Relaxed structures from a DFT study of interstitial H in a stack of orthorhombic Hf0.5Zr0.5O2 between TiN(111) electrodes with 5.6 more O per nm²

They can include metastable forms and reference structures, such as a clean host or a free molecule. Learned potentials proposed many of the starting structures, and made any amorphous part.

A periodic cell (HHf36N60O162Ti80Zr36), relaxed in r2SCAN:
375
Lattice="15.1531 0 0 0 10.5307 0 -0.4786 1.3889 25.1728" pbc="T T T"
Ti 1.727 2.504 0.028
Ti 7.701 2.523 0.019
Ti 4.676 2.573 0.022
Ti 9.199 5.104 0.039
Ti 6.158 5.2 0.003
Ti 12.301 5.249 0.021
Ti 1.706 7.785 0.044
Ti 4.656 7.846 0.017
Ti 7.739 7.803 0.011
Ti 10.733 7.821 0.025
Ti 3.176 10.373 0.05
Ti 9.198 10.353 0.042
Ti 3.21 5.131 0.073
N 12.256 3.461 1.001
N 1.671 0.778 1.129
N 4.69 0.793 1.121
N 7.704 0.783 1.129
N 10.723 0.781 1.097
N 13.78 0.844 1.052
N 0.189 3.444 1.073
N 6.198 3.438 1.117
N 1.651 6.036 1.116
N 7.707 6.047 1.122
N 10.755 6.027 1.077
N 4.695 6.078 1.145
N 13.787 6.094 1.123
N 0.139 8.707 1.073
N 6.205 8.699 1.109
N 12.277 8.726 1.08
N 3.193 3.405 1.169
N 9.193 3.383 1.161
N 9.224 8.647 1.159
N 3.181 8.668 1.174
Ti 12.281 1.698 2.249
Ti 13.797 4.321 2.246
Ti 0.124 1.672 2.275
Ti 3.167 1.667 2.305
Ti 6.202 1.68 2.307
Ti 9.232 1.66 2.3
Ti 1.666 4.301 2.294
Ti 4.705 4.294 2.333
Ti 7.695 4.287 2.321
Ti 10.731 4.284 2.273
Ti 0.123 6.948 2.296
Ti 3.196 6.945 2.324
Ti 6.202 6.944 2.307
Ti 9.236 6.933 2.305
Ti 12.278 6.955 2.297
Ti 1.67 9.571 2.296
Ti 4.692 9.556 2.322
Ti 7.712 9.557 2.323
Ti 10.738 9.564 2.284
Ti 13.782 9.608 2.261
N 1.651 2.555 3.535
N 10.752 2.55 3.527
N 13.781 2.568 3.506
N 0.139 5.193 3.527
N 12.268 5.193 3.513
N 1.648 7.819 3.537
N 10.756 7.814 3.54
N 13.782 7.833 3.521
N 0.138 10.461 3.525
N 12.269 10.469 3.507
N 4.693 2.537 3.566
N 7.716 2.529 3.571
N 3.175 5.183 3.558
N 6.201 5.165 3.571
N 9.227 5.165 3.551
N 4.698 7.81 3.574
N 7.72 7.796 3.571
N 3.178 10.448 3.556
N 6.201 10.429 3.565
N 9.224 10.432 3.555
Ti 12.277 3.447 4.749
Ti 1.646 0.813 4.779
Ti 4.698 0.788 4.806
Ti 7.699 0.761 4.82
Ti 10.745 0.799 4.776
Ti 13.783 0.803 4.766
Ti 0.129 3.44 4.768
Ti 3.172 3.428 4.799
Ti 6.216 3.385 4.84
Ti 9.237 3.428 4.793
Ti 7.701 6.03 4.818
Ti 1.647 6.076 4.785
Ti 4.697 6.053 4.806
Ti 10.741 6.058 4.783
Ti 13.787 6.061 4.786
Ti 0.131 8.703 4.774
Ti 3.168 8.694 4.801
Ti 6.218 8.652 4.838
Ti 9.238 8.688 4.796
Ti 12.284 8.713 4.757
N 3.171 1.697 5.944
N 12.271 1.704 5.939
N 10.749 4.332 5.931
N 10.754 9.603 5.926
N 6.196 1.626 6.03
N 0.143 1.684 5.971
N 9.246 1.653 5.976
N 1.646 4.326 5.951
N 4.677 4.281 5.995
N 7.722 4.251 6.038
N 13.77 4.321 5.966
N 6.198 6.89 6.027
N 9.249 6.919 5.979
N 0.148 6.95 5.974
N 3.171 6.965 5.953
N 12.274 6.967 5.951
N 4.677 9.548 5.993
N 7.727 9.518 6.041
N 1.651 9.593 5.954
N 13.773 9.593 5.958
Ti 1.697 2.578 7.038
Ti 10.775 2.607 7.029
Ti 13.776 2.58 7.047
Ti 3.145 5.232 7.046
Ti 12.211 5.204 7.027
Ti 10.784 7.882 7.031
Ti 3.147 10.504 7.045
Ti 12.22 10.478 7.021
Ti 4.655 2.537 7.094
Ti 7.733 2.455 7.104
Ti 6.186 5.123 7.098
Ti 0.148 5.197 7.06
Ti 9.255 5.18 7.082
Ti 7.736 7.719 7.106
Ti 1.691 7.843 7.051
Ti 4.664 7.805 7.091
Ti 13.786 7.853 7.053
Ti 6.187 10.386 7.102
Ti 9.266 10.444 7.084
Ti 0.147 10.459 7.054
O 1.629 0.854 8.325
O 10.759 0.864 8.267
O 3.165 3.495 8.284
O 12.287 3.485 8.332
O 10.742 6.145 8.271
O 3.175 8.757 8.281
O 12.315 8.784 8.294
O 1.638 6.111 8.355
O 4.555 0.632 8.546
O 7.541 0.637 8.544
O 13.97 0.818 8.528
O 6.366 3.246 8.534
O 9.365 3.269 8.523
O -0.04 3.45 8.532
O 4.551 5.905 8.529
O 7.542 5.894 8.523
O 13.98 6.083 8.543
O 6.369 8.528 8.546
O 9.369 8.522 8.528
O -0.041 8.716 8.56
Hf 0.474 1.787 9.762
Hf 13.468 4.41 9.762
Hf 0.458 7.037 9.784
Hf 13.47 9.679 9.766
Hf 5.886 1.558 9.881
Hf 8.031 4.191 9.86
Hf 5.862 6.817 9.879
Hf 8.01 9.462 9.851
Hf 10.623 1.957 9.986
Hf 3.291 4.593 10.008
Hf 10.543 7.205 9.993
Hf 3.335 9.851 9.996
O 1.837 3.189 10.643
O 12.068 5.794 10.59
O 1.844 8.453 10.638
O 12.103 11.084 10.636
O 9.24 5.749 10.721
O 9.319 11.07 10.738
O 1.948 0.653 10.838
O 4.594 3.134 10.763
O 4.612 8.411 10.791
O 11.99 8.524 10.779
O 12.025 3.26 10.857
O 6.653 5.201 10.899
O 1.891 5.9 10.894
O 7.207 7.84 10.947
O 7.202 2.612 10.956
O 6.733 10.507 10.976
O 14.515 3.192 11.144
O 14.602 11.085 11.128
O 9.481 3.297 11.245
O 14.55 5.821 11.166
O 14.493 8.453 11.198
O 9.423 8.641 11.202
O 4.466 0.664 11.264
O 4.425 5.939 11.253
Zr 13.05 1.913 12.139
Zr 3.082 2.113 12.072
Zr 10.852 4.688 12.08
Zr 12.987 7.164 12.056
Zr 3.076 7.375 12.087
Zr 0.949 9.842 12.112
Zr 10.854 10.014 12.055
Zr 0.893 4.534 12.173
O 10.677 6.814 12.261
Zr 8.43 1.671 12.392
Zr 5.482 4.317 12.402
Zr 8.456 7.021 12.412
Zr 5.46 9.614 12.446
O 1.654 3.037 13.434
O 11.831 3.211 13.401
O 12.431 5.659 13.374
O 7.093 5.763 13.416
O 1.612 8.294 13.438
O 6.892 8.386 13.447
O 11.973 8.536 13.399
O 12.268 11.013 13.445
O 2.093 11.083 13.443
O 6.86 3.114 13.469
O 2.182 5.796 13.451
O 7.024 11.016 13.472
H 14.833 8.401 13.615
O 4.313 2.628 13.695
O 4.321 7.909 13.701
O 9.601 10.536 13.661
O 9.672 5.203 13.766
O 14.88 10.247 13.85
O 14.202 2.41 13.882
O -0.171 5.041 13.944
O 14.271 7.655 13.895
O 9.205 2.577 14.05
O 4.737 5.203 14.095
O 9.226 7.878 14.109
O 4.677 10.492 14.116
Hf 10.944 6.864 14.549
Hf 10.879 1.621 14.613
Hf 3.061 4.177 14.649
Hf 0.715 1.53 14.709
Hf 5.821 1.62 14.75
Hf 8.099 4.242 14.715
Hf 13.263 4.177 14.664
Hf 5.85 6.874 14.722
Hf 3.012 9.471 14.674
Hf 8.094 9.529 14.73
Hf 0.859 6.71 14.772
Hf 13.159 9.568 14.758
O 12.206 5.601 15.842
O 11.86 2.957 15.901
O 11.854 8.227 15.885
O 1.754 2.893 15.958
O 6.79 2.988 16.011
O 2.116 5.519 15.994
O 7.137 5.616 15.973
O 1.786 8.158 15.984
O 6.801 8.249 15.997
O 2.055 10.8 15.985
O 7.121 10.888 15.996
O 12.146 10.87 15.959
O 9.84 6.352 16.319
O 14.807 0.992 16.412
O 9.791 1.065 16.361
O 4.134 3.674 16.399
O 9.156 3.727 16.449
O 14.236 3.662 16.442
O -0.278 6.274 16.445
O 14.253 8.936 16.418
O 4.129 8.959 16.409
O 4.771 1.102 16.511
O 4.79 6.374 16.481
O 9.136 9.02 16.48
Zr 10.832 4.598 17.148
Zr 13.191 1.932 17.229
Zr 8.229 7.195 17.245
Zr 13.221 7.207 17.181
Zr 3.12 1.935 17.301
Zr 8.187 1.95 17.257
Zr 0.714 4.531 17.296
Zr 5.752 4.58 17.272
Zr 3.161 7.202 17.317
Zr 0.709 9.814 17.317
Zr 5.753 9.838 17.274
Zr 10.776 9.846 17.259
O 12.194 5.864 18.409
O 11.831 3.231 18.461
O 7.135 5.906 18.531
O 11.864 8.49 18.457
O 12.171 11.14 18.541
O 7.135 11.159 18.543
O 1.772 3.263 18.586
O 6.815 3.281 18.589
O 2.072 5.89 18.574
O 1.789 8.534 18.597
O 6.801 8.53 18.596
O 2.055 11.17 18.588
O 9.772 5.209 18.839
O 14.277 2.549 18.906
O 9.231 7.844 18.941
O 14.273 7.853 18.903
O 4.161 2.594 19.017
O 9.204 2.557 18.97
O -0.326 5.199 18.971
O 4.7 5.216 18.97
O 4.18 7.86 19.017
O -0.329 10.462 19.012
O 4.709 10.477 18.987
O 9.774 10.46 18.966
Hf 13.153 4.271 19.705
Hf 10.895 6.902 19.718
Hf 0.696 1.673 19.837
Hf 5.815 1.668 19.786
Hf 10.838 1.669 19.788
Hf 8.222 4.309 19.799
Hf 0.694 6.928 19.785
Hf 5.831 6.926 19.798
Hf 8.164 9.531 19.826
Hf 13.157 9.527 19.769
Hf 3.098 4.298 19.856
Hf 3.135 9.553 19.863
O 12.157 5.59 20.924
O 11.853 2.97 21.037
O 11.818 8.244 21.019
O 7.092 5.561 21.081
O 7.097 10.839 21.087
O 12.189 10.916 21.138
O 1.704 2.968 21.174
O 6.765 2.968 21.193
O 2.058 5.615 21.165
O 9.686 6.215 21.246
O 1.682 8.241 21.191
O 6.809 8.195 21.215
O 2.11 10.865 21.175
O 14.226 3.616 21.321
O 9.239 3.595 21.426
O -0.364 6.331 21.402
O 4.706 6.264 21.399
O 14.17 8.949 21.408
O 4.732 11.541 21.414
O 9.715 11.5 21.39
O 4.123 3.629 21.543
O 9.224 8.854 21.466
O -0.321 11.531 21.515
O 4.134 8.863 21.554
Zr 10.813 9.804 22.233
Zr 3.145 1.913 22.279
Zr 8.19 1.913 22.251
Zr 10.837 4.67 22.297
Zr 3.121 7.09 22.329
Zr 8.234 7.057 22.307
Zr 0.598 9.786 22.275
Zr 13.277 2.059 22.355
Zr 0.454 4.688 22.369
Zr 5.684 4.675 22.403
Zr 5.681 9.915 22.412
Zr 13.262 7.247 22.53
O 11.69 6.254 23.309
O 14.054 5.464 23.606
O 11.827 3.187 23.726
O 11.845 8.771 23.716
O -0.304 3.003 23.809
O 9.514 5.326 23.753
O 6.996 5.825 23.751
O -0.263 8.389 23.808
O 7.172 11.008 23.776
O 5.714 3.183 23.905
O 1.453 5.706 23.898
O 4.211 5.703 23.852
O 5.71 8.468 23.931
O 1.221 10.908 23.924
O 4.215 10.952 23.855
O 13.315 11.146 23.88
O 8.653 2.853 23.991
O 2.726 2.971 23.979
O 8.716 8.193 23.975
O 2.709 8.276 23.969
O 10.215 10.894 23.953
Ti 13.381 3.994 25.084
Ti -0.364 6.617 25.105
Ti 13.3 9.212 25.108
Ti -0.301 11.878 25.147
Ti 11.769 11.877 25.149
Ti 10.171 3.915 25.16
Ti 5.714 11.849 25.164

A periodic cell (HHf36N60O162Ti80Zr36), relaxed in r2SCAN:
375
Lattice="15.1531 0 0 0 10.5307 0 -0.4786 1.3889 25.1728" pbc="T T T"
Ti 1.714 2.49 0.03
Ti 7.692 2.515 0.014
Ti 4.667 2.559 0.016
Ti 9.171 5.079 0.029
Ti 12.281 5.237 0.013
Ti 1.688 7.769 0.042
Ti 4.65 7.833 0.012
Ti 7.726 7.793 0.004
Ti 10.728 7.811 0.022
Ti 9.183 10.339 0.036
Ti 3.171 10.362 0.047
Ti 3.207 5.117 0.069
N 12.245 3.45 1.001
N 1.664 0.764 1.13
N 4.681 0.782 1.122
N 7.692 0.771 1.129
N 10.711 0.766 1.097
N 13.771 0.833 1.053
N 0.179 3.431 1.077
N 6.188 3.427 1.115
N 1.65 6.024 1.118
N 7.694 6.039 1.123
N 10.737 6.01 1.069
N 4.686 6.066 1.142
N 13.775 6.081 1.107
N 0.13 8.698 1.074
N 6.195 8.689 1.108
N 12.266 8.714 1.082
N 3.185 3.393 1.167
N 9.185 3.367 1.162
N 9.216 8.634 1.156
N 3.17 8.655 1.168
Ti 13.784 4.31 2.243
Ti 9.218 1.646 2.3
Ti 0.118 1.659 2.277
Ti 3.16 1.656 2.308
Ti 6.19 1.664 2.31
Ti 12.273 1.685 2.252
Ti 1.658 4.291 2.294
Ti 4.695 4.285 2.331
Ti 7.689 4.276 2.325
Ti 10.721 4.271 2.27
Ti 0.112 6.931 2.288
Ti 3.187 6.935 2.325
Ti 6.191 6.929 2.307
Ti 9.221 6.919 2.3
Ti 12.269 6.946 2.291
Ti 4.682 9.547 2.32
Ti 7.703 9.543 2.322
Ti 1.659 9.561 2.295
Ti 10.728 9.554 2.283
Ti 13.771 9.592 2.263
N 1.645 2.543 3.536
N 10.739 2.537 3.524
N 13.771 2.556 3.503
N 0.129 5.179 3.523
N 12.256 5.179 3.508
N 1.638 7.807 3.536
N 10.745 7.802 3.536
N 13.772 7.823 3.517
N 0.128 10.448 3.526
N 12.259 10.455 3.508
N 4.685 2.526 3.568
N 7.703 2.518 3.57
N 3.167 5.172 3.558
N 6.191 5.155 3.572
N 9.216 5.153 3.551
N 4.688 7.798 3.574
N 7.707 7.784 3.569
N 3.169 10.436 3.558
N 6.19 10.417 3.566
N 9.213 10.418 3.555
Ti 12.261 3.433 4.749
Ti 1.635 0.798 4.785
Ti 4.686 0.775 4.816
Ti 7.693 0.753 4.818
Ti 10.737 0.786 4.778
Ti 13.769 0.795 4.762
Ti 0.126 3.423 4.765
Ti 3.164 3.417 4.802
Ti 6.204 3.377 4.837
Ti 9.221 3.411 4.795
Ti 4.686 6.041 4.816
Ti 7.693 6.02 4.82
Ti 10.734 6.044 4.782
Ti 1.637 6.061 4.784
Ti 13.772 6.056 4.77
Ti 6.204 8.644 4.833
Ti 0.124 8.693 4.776
Ti 3.159 8.682 4.802
Ti 9.222 8.67 4.795
Ti 12.27 8.699 4.76
N 12.254 1.688 5.928
N 10.739 4.321 5.939
N 12.254 6.956 5.933
N 10.746 9.591 5.935
N 6.186 1.611 6.034
N 9.234 1.643 5.971
N 0.136 1.676 5.967
N 3.164 1.687 5.957
N 7.719 4.238 6.04
N 1.637 4.312 5.951
N 4.667 4.275 5.997
N 13.759 4.297 5.958
N 0.134 6.942 5.967
N 6.186 6.876 6.034
N 9.24 6.91 5.974
N 3.164 6.952 5.962
N 4.664 9.541 5.995
N 7.717 9.504 6.035
N 1.637 9.584 5.957
N 13.765 9.573 5.968
Ti 13.755 2.54 7.048
Ti 1.688 2.57 7.047
Ti 10.762 2.585 7.023
Ti 0.122 5.19 7.046
Ti 12.225 5.213 7.029
Ti 1.683 7.836 7.044
Ti 10.763 7.864 7.036
Ti 12.225 10.474 7.034
Ti 7.72 2.437 7.11
Ti 4.653 2.543 7.101
Ti 6.186 5.097 7.109
Ti 3.128 5.215 7.052
Ti 9.249 5.186 7.086
Ti 7.726 7.705 7.111
Ti 4.658 7.811 7.101
Ti 13.753 7.8 7.057
Ti 6.185 10.36 7.111
Ti 9.25 10.437 7.082
Ti 0.13 10.464 7.059
Ti 3.132 10.486 7.054
O 1.602 0.857 8.333
O 10.748 0.857 8.263
O 3.16 3.496 8.29
O 12.264 3.462 8.291
O 1.602 6.105 8.334
O 10.742 6.152 8.281
O 3.161 8.759 8.293
O 12.291 8.763 8.316
O 13.877 6.032 8.417
O 4.559 0.634 8.538
O 7.561 0.623 8.518
O 13.936 0.791 8.506
O 6.345 3.234 8.514
O 9.349 3.257 8.514
O -0.056 3.419 8.504
O 4.558 5.91 8.528
O 7.563 5.879 8.502
O 6.351 8.516 8.526
O 9.335 8.552 8.47
O -0.051 8.685 8.534
Hf 0.484 1.815 9.817
Hf 13.447 4.385 9.752
Hf 0.512 7.061 9.796
Hf 13.476 9.661 9.779
Hf 5.876 1.559 9.898
Hf 8.058 4.196 9.88
Hf 5.857 6.825 9.897
Hf 8.043 9.459 9.856
Hf 10.616 1.934 10.001
Hf 3.305 4.587 10.037
Hf 3.326 9.863 10.028
Hf 10.647 7.169 10.053
O 1.831 3.228 10.647
O 12.074 5.758 10.623
O 12.091 11.055 10.624
O 9.263 5.741 10.728
O 1.858 8.474 10.657
O 4.613 3.134 10.769
O 12.021 3.232 10.842
O 4.627 8.417 10.793
O 9.311 11.054 10.754
O 1.934 0.668 10.866
O 7.232 2.592 10.931
O 6.658 5.193 10.883
O 14.551 5.736 10.926
O 1.948 5.946 10.879
O 7.252 7.828 10.918
O 12.088 8.482 10.854
O 6.712 10.483 10.94
O 14.497 3.167 11.136
O 14.587 11.065 11.118
O 14.557 8.448 11.174
O 9.486 8.619 11.162
O 4.459 0.681 11.271
O 9.496 3.294 11.255
O 4.449 5.951 11.276
Zr 13.053 1.906 12.143
Zr 3.068 2.159 12.089
Zr 10.884 4.683 12.102
Zr 3.09 7.399 12.11
Zr 10.878 9.993 12.064
Zr 0.87 4.72 12.244
Zr 13.183 7.205 12.228
Zr 0.936 9.849 12.178
O 10.665 6.79 12.304
Zr 8.449 1.682 12.412
Zr 5.486 4.329 12.418
Zr 8.479 7.019 12.411
Zr 5.462 9.631 12.454
H 0.333 6.61 12.659
O 12.495 5.605 13.339
O 1.66 3.108 13.425
O 11.826 3.184 13.401
O 7.122 5.766 13.406
O 6.916 8.395 13.421
O 11.933 8.538 13.406
O 12.295 10.982 13.425
O 2.122 11.141 13.45
O 6.889 3.117 13.452
O 2.28 5.825 13.489
O 1.686 8.38 13.461
O 7.031 11.023 13.455
O 4.322 2.662 13.702
O 4.355 7.943 13.703
O 9.613 10.531 13.66
O 9.716 5.18 13.813
O 14.184 2.422 13.892
O -0.225 10.356 13.891
O 9.216 2.564 14.082
O -0.115 4.951 14.133
O 4.786 5.203 14.13
O 14.114 7.72 14.08
O 9.219 7.87 14.133
O 4.699 10.516 14.131
Hf 10.91 1.6 14.617
Hf 0.735 6.817 14.633
Hf 10.956 6.883 14.555
Hf 0.729 1.596 14.698
Hf 5.829 1.644 14.741
Hf 3.052 4.243 14.671
Hf 8.116 4.249 14.721
Hf 13.255 4.161 14.698
Hf 5.867 6.889 14.716
Hf 3.019 9.524 14.694
Hf 8.1 9.539 14.729
Hf 13.249 9.525 14.719
O 12.2 5.622 15.832
O 11.849 2.968 15.907
O 11.82 8.261 15.905
O 12.18 10.888 15.942
O 1.749 2.975 15.959
O 6.787 3.017 16.002
O 2.125 5.617 15.984
O 7.157 5.646 15.966
O 1.734 8.238 15.959
O 6.791 8.284 15.983
O 2.09 10.882 15.985
O 7.131 10.916 15.984
O 9.809 1.074 16.37
O 4.12 3.713 16.44
O 9.847 6.369 16.35
O 4.105 8.987 16.43
O -0.292 1.061 16.451
O 4.784 1.139 16.526
O 9.146 3.742 16.479
O 14.194 3.695 16.521
O -0.261 6.346 16.481
O 4.801 6.412 16.494
O 9.127 9.041 16.498
O 14.202 9.016 16.516
Zr 13.195 1.93 17.231
Zr 8.191 1.959 17.248
Zr 0.729 4.601 17.238
Zr 10.837 4.612 17.15
Zr 8.226 7.219 17.238
Zr 13.217 7.229 17.166
Zr 10.814 9.852 17.226
Zr 3.106 1.972 17.289
Zr 5.757 4.612 17.263
Zr 3.106 7.224 17.254
Zr 0.728 9.851 17.287
Zr 5.751 9.863 17.263
O 12.201 5.86 18.402
O 11.813 3.224 18.463
O 7.138 5.911 18.525
O 11.839 8.487 18.472
O 12.18 11.125 18.535
O 7.138 11.161 18.534
O 1.741 3.267 18.569
O 6.798 3.28 18.578
O 2.088 5.888 18.568
O 1.762 8.526 18.575
O 6.786 8.537 18.578
O 2.073 11.165 18.582
O 9.786 5.204 18.873
O 14.227 2.518 18.973
O 4.128 2.586 19.046
O 9.182 2.551 18.991
O -0.305 5.188 18.989
O 4.719 5.206 18.999
O 9.202 7.834 18.971
O 14.232 7.832 18.953
O 4.145 7.85 19.02
O -0.302 10.45 19.041
O 4.724 10.475 19.006
O 9.787 10.458 18.971
Hf 13.159 4.274 19.687
Hf 10.896 6.907 19.709
Hf 0.699 1.674 19.819
Hf 5.808 1.676 19.773
Hf 10.84 1.667 19.769
Hf 3.077 4.304 19.831
Hf 8.203 4.313 19.785
Hf 0.69 6.926 19.764
Hf 5.808 6.936 19.771
Hf 8.164 9.547 19.797
Hf 13.165 9.524 19.754
Hf 3.12 9.55 19.831
O 12.17 5.609 20.922
O 11.828 2.986 21.039
O 11.809 8.254 21.029
O 7.1 5.587 21.076
O 7.107 10.863 21.08
O 12.195 10.934 21.135
O 1.689 2.992 21.169
O 6.754 2.993 21.182
O 2.069 5.634 21.169
O 6.792 8.226 21.198
O 1.677 8.261 21.175
O 2.118 10.883 21.171
O 9.706 6.255 21.285
O 9.214 3.631 21.442
O 14.189 3.649 21.358
O 4.733 6.299 21.423
O -0.347 6.353 21.417
O 14.148 8.976 21.435
O 9.733 11.531 21.406
O 4.754 11.572 21.438
O 4.109 3.659 21.547
O 4.122 8.89 21.549
O 9.203 8.894 21.476
O -0.309 11.556 21.53
Zr 8.19 1.934 22.233
Zr 10.815 9.816 22.223
Zr 3.146 1.937 22.258
Zr 13.26 2.058 22.332
Zr 10.841 4.678 22.279
Zr 3.131 7.126 22.3
Zr 8.214 7.101 22.272
Zr 0.596 9.805 22.259
Zr 0.455 4.698 22.357
Zr 5.687 4.681 22.385
Zr 5.686 9.926 22.392
Zr 13.256 7.248 22.5
O 11.7 6.255 23.306
O 14.044 5.469 23.611
O 11.826 3.181 23.731
O 11.835 8.765 23.722
O -0.304 3.006 23.828
O 9.56 5.298 23.795
O 7.014 5.814 23.757
O -0.277 8.381 23.816
O 7.161 10.999 23.779
O 5.706 3.183 23.902
O 1.427 5.678 23.926
O 4.207 5.702 23.862
O 5.703 8.464 23.922
O 1.207 10.89 23.935
O 4.209 10.947 23.865
O 13.303 11.147 23.881
O 8.64 2.842 23.997
O 2.716 2.957 23.98
O 8.702 8.175 23.979
O 2.7 8.258 23.97
O 10.208 10.882 23.96
Ti 13.375 3.985 25.079
Ti -0.357 6.602 25.104
Ti 13.293 9.212 25.104
Ti -0.312 11.874 25.144
Ti 11.761 11.861 25.148
Ti 10.169 3.898 25.164
Ti 5.677 6.582 25.168
Ti 5.703 11.841 25.159
